Relaxed point defects in ZrC5W3Sc (P3m1)

Each is one defect in a periodic cell, named by the atoms that it adds and removes. Nearby atoms may have rearranged, and its site needn't be the most stable one. Unless it was free, the lattice is the bulk crystal's, which may come from another functional.

Cu in place of one Sc atom (C45CuSc8W27Zr9), relaxed in r2SCAN:
90
Lattice="-9.2253 0 0 4.6126 -7.9893 0 0 0 13.5219" pbc="T T T"
Zr -3.075 -5.325 0.018
Zr 0 -5.326 0.011
Zr 3.075 -5.325 0.018
Zr -4.613 -2.663 0.022
Zr -1.538 -2.664 0.018
Zr 1.538 -2.664 0.018
Zr -6.149 0 0.018
Zr -3.076 0 0.018
Zr 0 0 0.026
C -4.613 -6.208 1.432
C -1.538 -6.214 1.429
C 1.538 -6.214 1.429
C -6.149 -3.55 1.439
C -3.076 -3.55 1.439
C 0 -3.55 1.429
C -7.682 -0.891 1.432
C -4.613 -0.889 1.439
C -1.543 -0.891 1.432
W -3.076 -7.102 2.707
W 0 -7.103 2.707
W 3.076 -7.102 2.707
W -4.613 -4.437 2.718
W -1.538 -4.438 2.707
W 1.538 -4.438 2.707
W -6.149 -1.776 2.718
W -3.077 -1.776 2.718
W 0 -1.775 2.707
C -4.613 -6.254 3.931
C -1.549 -6.221 3.948
C 1.549 -6.221 3.948
C 0 -3.537 3.948
C -7.723 -0.868 3.931
C -1.503 -0.868 3.931
C -6.153 -3.553 3.955
C -3.072 -3.553 3.955
C -4.613 -0.884 3.955
Sc 0 -5.326 5.347
Sc -3.098 -5.364 5.362
Sc 3.098 -5.364 5.362
Sc -4.613 -2.663 5.372
Sc -1.516 -2.625 5.362
Sc 1.516 -2.625 5.362
Sc -6.195 0 5.362
Sc -3.031 0 5.362
Cu 0 0 5.468
C -3.092 -7.111 6.841
C 0 -7.1 6.809
C 3.092 -7.111 6.841
C -4.613 -4.45 6.815
C -1.537 -4.439 6.809
C 1.537 -4.439 6.809
C -6.16 -1.77 6.815
C -3.065 -1.77 6.815
C 0 -1.756 6.841
W -4.613 -6.218 8.04
W -1.539 -6.215 8.014
W 1.539 -6.215 8.014
W -6.149 -3.55 8.03
W -3.076 -3.55 8.03
W 0 -3.549 8.014
W -7.692 -0.885 8.04
W -4.613 -0.889 8.03
W -1.534 -0.885 8.04
C -3.076 -7.102 9.464
C 0 -7.102 9.451
C 3.076 -7.102 9.464
C -4.613 -4.439 9.456
C -1.538 -4.438 9.451
C 1.538 -4.438 9.451
C -6.151 -1.775 9.456
C -3.074 -1.775 9.456
C 0 -1.774 9.464
W -4.613 -6.214 10.839
W -1.537 -6.213 10.83
W 1.537 -6.213 10.83
W -6.15 -3.55 10.834
W -3.076 -3.55 10.834
W 0 -3.552 10.83
W -7.688 -0.888 10.839
W -4.613 -0.888 10.834
W -1.538 -0.888 10.839
C -3.074 -7.101 12.09
C 0 -7.101 12.083
C 3.074 -7.101 12.09
C -4.613 -4.437 12.089
C -1.537 -4.439 12.083
C 1.537 -4.439 12.083
C -6.149 -1.776 12.089
C -3.076 -1.776 12.089
C 0 -1.776 12.09

Cu in place of one Zr atom (C45CuSc9W27Zr8), relaxed in r2SCAN:
90
Lattice="-9.2253 0 0 4.6126 -7.9893 0 0 0 13.5219" pbc="T T T"
Zr -6.112 -5.381 0.022
Zr -3.107 -5.381 0.022
Zr 0.003 -5.324 0.019
Zr -4.61 -2.661 0.008
Zr -7.716 -2.603 0.022
Zr -1.504 -2.603 0.023
Zr -6.213 -0.001 0.022
Zr -3.006 -0.001 0.023
C -1.546 -6.219 1.433
C 1.552 -6.219 1.434
C -6.156 -3.554 1.428
C -3.064 -3.554 1.428
C 0.003 -3.536 1.434
C -4.61 -0.876 1.428
C -4.61 -6.265 1.454
C -7.73 -0.86 1.453
C -1.49 -0.86 1.454
W -3.075 -7.101 2.716
W 0.002 -7.101 2.712
W 3.08 -7.101 2.716
W -4.61 -4.426 2.721
W -1.536 -4.437 2.712
W 1.541 -4.436 2.712
W -6.138 -1.779 2.721
W -3.082 -1.779 2.722
W 0.003 -1.771 2.716
C -4.61 -6.201 3.951
C -1.534 -6.212 3.953
C 1.54 -6.212 3.952
C -6.145 -3.548 3.953
C -3.075 -3.548 3.953
C 0.003 -3.55 3.952
C -7.676 -0.891 3.951
C -4.61 -0.889 3.953
C -1.544 -0.892 3.95
Sc -4.61 -7.988 5.36
Sc -1.534 -7.988 5.369
Sc 1.539 -7.988 5.369
Sc -6.148 -5.324 5.369
Sc -3.072 -5.324 5.369
Sc 0.003 -5.325 5.367
Sc -7.685 -2.662 5.369
Sc -4.61 -2.662 5.372
Sc -1.535 -2.662 5.369
C -3.071 -7.099 6.82
C 0.003 -7.099 6.822
C 3.077 -7.099 6.82
C -4.61 -4.437 6.823
C -1.534 -4.438 6.822
C 1.539 -4.438 6.822
C -6.148 -1.774 6.823
C -3.072 -1.774 6.823
C 0.003 -1.776 6.82
W -4.61 -6.214 8.03
W -1.534 -6.212 8.032
W 1.539 -6.212 8.032
W 0.003 -3.551 8.032
W -6.145 -3.548 8.037
W -3.075 -3.548 8.038
W -7.687 -0.885 8.03
W -4.61 -0.889 8.038
W -1.533 -0.885 8.031
C -3.071 -7.1 9.453
C 0.003 -7.098 9.457
C 3.077 -7.1 9.452
C -4.61 -4.437 9.454
C -1.533 -4.438 9.458
C 1.539 -4.438 9.457
C -6.148 -1.774 9.454
C -3.072 -1.774 9.455
C 0.002 -1.775 9.452
W -4.61 -6.218 10.832
W -1.533 -6.211 10.838
W 1.538 -6.211 10.837
W -6.149 -3.55 10.841
W -3.071 -3.55 10.842
W 0.003 -3.552 10.837
W -7.69 -0.883 10.832
W -4.61 -0.884 10.842
W -1.53 -0.883 10.832
C -3.103 -7.118 12.069
C 0.003 -7.106 12.093
C 3.109 -7.118 12.069
C -4.61 -4.451 12.091
C -1.54 -4.434 12.093
C 1.545 -4.434 12.093
C -6.159 -1.767 12.091
C -3.06 -1.767 12.091
C 0.003 -1.738 12.07
Cu -4.609 -7.987 13.466

Cu in place of one W atom (C45CuSc9W26Zr9), relaxed in r2SCAN:
90
Lattice="-9.2253 0 0 4.6126 -7.9893 0 0 0 13.5219" pbc="T T T"
Zr -4.61 -7.987 0
Zr -1.537 -7.986 0.021
Zr 1.542 -7.987 0.021
Zr -6.147 -5.325 0
Zr -3.073 -5.325 0
Zr 0.003 -5.325 0.02
Zr -7.685 -2.662 0.02
Zr -4.61 -2.664 0.021
Zr -1.535 -2.662 0.02
C -4.61 -6.212 1.428
C -1.541 -6.211 1.433
C 1.547 -6.211 1.433
C -6.145 -3.556 1.433
C -3.074 -3.556 1.433
C 0.003 -3.549 1.436
C -7.69 -0.881 1.433
C -4.61 -0.886 1.437
C -1.53 -0.881 1.433
W -3.077 -7.097 2.713
W 0.003 -7.095 2.705
W 3.082 -7.098 2.713
W -4.61 -4.442 2.713
W -1.538 -4.439 2.706
W 1.544 -4.439 2.706
W -6.152 -1.776 2.705
W -3.068 -1.776 2.705
W 0.003 -1.77 2.706
C -4.61 -6.212 3.972
C -1.537 -6.21 3.953
C 1.543 -6.21 3.953
C -6.148 -3.552 3.954
C -3.072 -3.552 3.953
C 0.003 -3.549 3.951
C -7.688 -0.885 3.954
C -4.61 -0.886 3.953
C -1.531 -0.885 3.953
Sc -4.61 -2.651 5.342
Sc -6.138 -0.004 5.342
Sc -3.082 -0.004 5.341
Sc -6.151 -5.322 5.384
Sc -3.068 -5.322 5.383
Sc 0.003 -5.32 5.35
Sc -1.531 -2.664 5.35
Sc 1.537 -2.664 5.35
Sc -9.222 -0.003 5.384
C 0.003 -7.092 6.82
C -1.544 -4.442 6.824
C 1.549 -4.442 6.824
C -6.155 -1.778 6.82
C -3.065 -1.778 6.82
C 0.003 -1.764 6.824
C -3.016 -7.132 6.853
C 3.022 -7.132 6.853
C -4.61 -4.373 6.853
Cu -4.61 -6.213 7.877
W -1.522 -6.243 8.026
W 1.528 -6.243 8.026
W -6.127 -3.523 8.026
W -3.093 -3.523 8.026
W 0.003 -3.549 8.036
W -7.652 -0.882 8.026
W -1.567 -0.881 8.026
W -4.61 -0.886 8.071
C -1.534 -4.436 9.442
C 1.54 -4.436 9.442
C 0.003 -1.775 9.442
C -2.971 -7.159 9.529
C 2.977 -7.158 9.529
C 0.003 -7.122 9.48
C -4.61 -4.32 9.529
C -6.129 -1.763 9.48
C -3.091 -1.763 9.48
W -4.61 -6.212 10.723
W -1.523 -6.22 10.839
W 1.528 -6.22 10.839
W -6.146 -3.535 10.839
W -3.074 -3.535 10.839
W 0.003 -3.549 10.848
W -7.672 -0.892 10.839
W -1.548 -0.892 10.839
W -4.61 -0.886 10.851
C -3.079 -7.096 12.066
C 0.003 -7.094 12.104
C 3.085 -7.096 12.066
C -4.61 -4.445 12.066
C -1.532 -4.435 12.097
C 1.537 -4.435 12.097
C -6.153 -1.777 12.104
C -3.067 -1.777 12.104
C 0.003 -1.778 12.097

Cu in place of one C atom (C44CuSc9W27Zr9), relaxed in r2SCAN:
90
Lattice="-9.2253 0 0 4.6126 -7.9893 0 0 0 13.5219" pbc="T T T"
Zr -4.605 -7.985 0.009
Zr -1.546 -7.985 0.009
Zr -3.075 -5.336 0.009
Zr 0 -5.326 0.04
Zr 3.075 -5.326 0.04
Zr -4.612 -2.663 0.03
Zr -1.539 -2.663 0.03
Zr 1.538 -2.664 0.04
Zr -3.075 -0.001 0.03
C -4.607 -6.217 1.439
C -1.544 -6.217 1.439
C 1.538 -6.217 1.444
C -3.075 -3.554 1.439
C -6.147 -3.549 1.444
C -0.003 -3.549 1.444
C -7.688 -0.881 1.439
C -4.616 -0.886 1.439
C -1.534 -0.886 1.439
W -3.075 -7.102 2.719
W -0.005 -7.107 2.71
W 3.08 -7.107 2.71
W -4.605 -4.44 2.71
W -1.545 -4.44 2.71
W 1.538 -4.439 2.718
W -6.147 -1.769 2.71
W -3.075 -1.775 2.71
W -0.003 -1.769 2.71
C 1.538 -6.218 3.943
C -6.147 -3.549 3.943
C -0.003 -3.549 3.943
C -4.612 -6.215 3.95
C -1.539 -6.215 3.95
C -3.075 -3.557 3.961
C -7.688 -0.886 3.95
C -4.618 -0.885 3.961
C -1.532 -0.885 3.961
Sc -3.075 -5.303 5.348
Sc 0.014 -5.318 5.329
Sc 3.061 -5.318 5.329
Sc -4.608 -2.66 5.337
Sc -1.543 -2.66 5.337
Sc 1.538 -2.68 5.329
Sc -6.13 -0.011 5.348
Sc -3.075 -0.006 5.337
Sc -0.02 -0.011 5.348
C 0.017 -7.111 6.778
C 3.058 -7.111 6.778
C -4.613 -4.419 6.778
C -1.537 -4.419 6.778
C 1.538 -4.439 6.792
C -6.133 -1.785 6.778
C -3.075 -1.775 6.826
C -0.017 -1.785 6.778
C -3.075 -7.102 7.176
W -4.803 -6.104 7.935
W -1.347 -6.104 7.935
W -7.688 -1.108 7.935
W 1.538 -6.203 8.046
W -6.16 -3.556 8.046
W 0.009 -3.556 8.046
W -3.075 -3.521 8.044
W -4.587 -0.903 8.044
W -1.563 -0.903 8.044
Cu -3.075 -7.102 9.257
C 0.034 -7.08 9.46
C 3.041 -7.08 9.46
C -4.648 -4.42 9.46
C -1.502 -4.42 9.46
C 1.538 -4.439 9.46
C -6.152 -1.815 9.46
C -3.075 -1.775 9.473
C 0.002 -1.815 9.46
W -3.075 -3.557 10.843
W -4.618 -0.885 10.843
W -1.532 -0.885 10.843
W -4.678 -6.176 10.875
W -1.472 -6.176 10.875
W 1.538 -6.211 10.858
W -6.152 -3.552 10.858
W 0.002 -3.552 10.858
W -7.688 -0.963 10.875
C -3.075 -7.102 12.048
C 0.013 -7.103 12.112
C 3.062 -7.103 12.112
C -4.618 -4.427 12.112
C -1.532 -4.427 12.112
C 1.538 -4.439 12.118
C -6.143 -1.786 12.112
C -3.075 -1.775 12.09
C -0.008 -1.786 12.112
